Relaxed surfaces of LaBO3 (C2/c)

Miller indices refer to the conventional cell with roughly a = 11.9 Å, b = 6.9 Å, c = 10.0 Å, beta = 113.1°. A slab's termination, or an adsorbate's site, needn't be the most stable one. Unless it was free, the lattice is the bulk crystal's, which may come from another functional.

A (010) slab (18 B, 18 La and 54 O atoms), relaxed in r2SCAN:
90
Lattice="9.9701 0 0 4.7092 10.9881 0 0 0 25.5472" pbc="T T F"
O 6.035 5.015 8.243
O 3.66 5.973 8.243
O 2.493 0 8.377
B 3.054 1.33 8.356
O 2.144 2.331 8.382
O 7.55 8.657 8.382
B 6.64 9.658 8.356
O 4.393 1.384 8.453
O 5.301 9.604 8.453
O 7.966 1.141 8.891
B 4.847 5.494 8.898
O 11.698 9.847 8.891
La 6.243 2.745 9.303
La 2.07 4.561 9.34
La 7.624 6.427 9.34
La 13.421 8.243 9.303
La 10.215 0.962 9.402
La 9.45 10.026 9.402
B 7.478 0 9.708
O 4.385 4.343 9.812
O 5.309 6.645 9.812
O 9.832 5.494 10.166
O 6.336 0.506 10.543
O 10.149 3.142 10.465
O 7.88 4.141 10.45
O 11.785 6.847 10.45
O 9.515 7.846 10.465
O 13.328 10.482 10.543
B 9.274 4.241 10.825
B 10.391 6.747 10.825
B 4.312 4.219 11.288
B 5.383 6.77 11.288
O 1.358 0.511 11.543
O 8.336 10.477 11.543
O 2.892 4.112 11.64
O 6.802 6.876 11.64
O 5.196 3.128 11.665
O 4.498 7.86 11.665
O 4.847 5.494 11.917
B 2.493 0 12.308
O 9.338 4.39 12.336
O 10.326 6.598 12.336
La 5.4 0.954 12.689
La 14.265 10.035 12.689
La 1.177 2.747 12.774
La 8.517 8.241 12.774
La 6.925 4.54 12.859
La 2.769 6.448 12.859
O 2.987 1.104 13.211
B 9.832 5.494 13.239
O 6.708 9.884 13.211
O 7.478 0 13.63
O 9.432 1.382 13.907
O 7.128 2.366 13.882
O 12.536 8.622 13.882
O 10.232 9.606 13.907
O 10.967 4.983 14.004
O 8.698 6.005 14.004
B 8.013 1.275 14.259
B 11.651 9.713 14.259
B 3.051 1.253 14.723
B 6.643 9.735 14.723
O 5.989 4.988 15.004
O 3.706 6 15.004
O 4.445 1.353 15.097
O 2.175 2.352 15.082
O 7.519 8.636 15.082
O 5.249 9.635 15.097
O 2.493 0 15.381
O 7.939 1.151 15.735
O 11.725 9.837 15.735
B 4.847 5.494 15.839
La 2.11 4.532 16.145
La 7.584 6.456 16.145
La 10.254 0.933 16.207
La 6.081 2.749 16.244
La 3.613 8.239 16.244
La 9.41 10.055 16.207
B 7.478 0 16.649
O 4.359 4.353 16.657
O 5.336 6.635 16.657
O 7.932 4.11 17.095
O 11.733 6.878 17.095
O 10.18 3.163 17.165
B 9.271 4.164 17.191
O 9.832 5.494 17.171
B 10.394 6.824 17.191
O 9.484 7.825 17.165
O 6.29 0.479 17.304
O 13.374 10.509 17.304

A (31-1) slab (18 B, 18 La and 54 O atoms), relaxed in r2SCAN:
90
Lattice="10.0056 0 0 -4.8021 10.9568 0 0 0 25.5586" pbc="T T F"
O 4.266 10.558 8.219
B 6.064 3.217 8.35
O 3.542 5.914 8.342
B 4.888 5.872 8.325
O 1.941 9.501 8.26
O 5.191 2.204 8.418
O 7.412 3.244 8.399
O 5.441 4.535 8.412
O 5.803 6.861 8.406
O 1.59 2.025 8.9
B 3.11 10.066 8.896
O -2.201 10.719 8.903
La -0.74 1.783 9.277
La 1.906 7.395 9.34
La -3.96 9.215 9.275
La 0.145 10.896 9.306
La 3.236 3.55 9.413
La 7.574 5.473 9.49
B 2.087 0.878 9.724
O 7.41 0.233 9.792
O 3.648 8.924 9.821
O -0.269 6.408 10.177
O -0.62 4.05 10.445
O 0.925 0.383 10.539
O 1.658 5.023 10.477
O -2.227 7.767 10.453
O 0.051 8.758 10.469
O 3.228 1.394 10.564
B 0.263 5.132 10.829
B -0.828 7.68 10.833
B 7.35 0.356 11.256
B 3.674 8.783 11.295
O 5.943 0.455 11.64
O 8.238 1.453 11.645
O 4.376 4.088 11.558
O 6.657 5.065 11.552
O 2.783 7.669 11.644
O 5.072 8.679 11.69
O 3.096 10.042 11.904
B 5.516 4.572 12.329
O 0.178 5.281 12.338
O -0.776 7.514 12.343
La 4.233 1.786 12.694
La 0.016 0.01 12.779
La -1.547 3.544 12.774
La 2.618 5.488 12.779
La -3.223 7.433 12.785
La 1.002 9.191 12.864
O 6.012 3.463 13.216
O 5.058 5.695 13.22
B -0.28 6.404 13.229
O 2.139 0.935 13.655
O 0.164 2.298 13.869
O 2.453 3.308 13.915
O -3.002 9.524 13.913
O -0.708 10.522 13.919
O -1.422 5.911 14.006
O 0.86 6.889 14.001
B 1.562 2.194 14.264
B -2.114 10.621 14.303
B 6.064 3.297 14.726
B 4.973 5.845 14.73
O 2.008 9.582 14.994
O 4.31 10.594 15.019
O 5.185 2.219 15.09
O 7.463 3.21 15.106
O 3.578 5.953 15.081
O 5.856 6.926 15.113
O 5.505 4.569 15.381
O 1.588 2.053 15.737
B 3.149 10.099 15.835
O -2.174 10.744 15.767
La -2.338 5.504 16.069
La 2 7.427 16.146
La 3.33 3.582 16.218
La 5.091 0.08 16.252
La 9.196 1.762 16.283
La -4.03 9.194 16.282
O 7.437 0.258 16.656
B 2.125 0.911 16.662
O 3.646 8.952 16.658
O -0.205 6.441 17.147
O 0.044 8.773 17.14
O -0.568 4.116 17.152
B 0.348 5.104 17.234
O 1.693 5.063 17.216
O -2.176 7.733 17.16
B -0.828 7.76 17.209
O 0.969 0.419 17.34
O 3.295 1.476 17.299
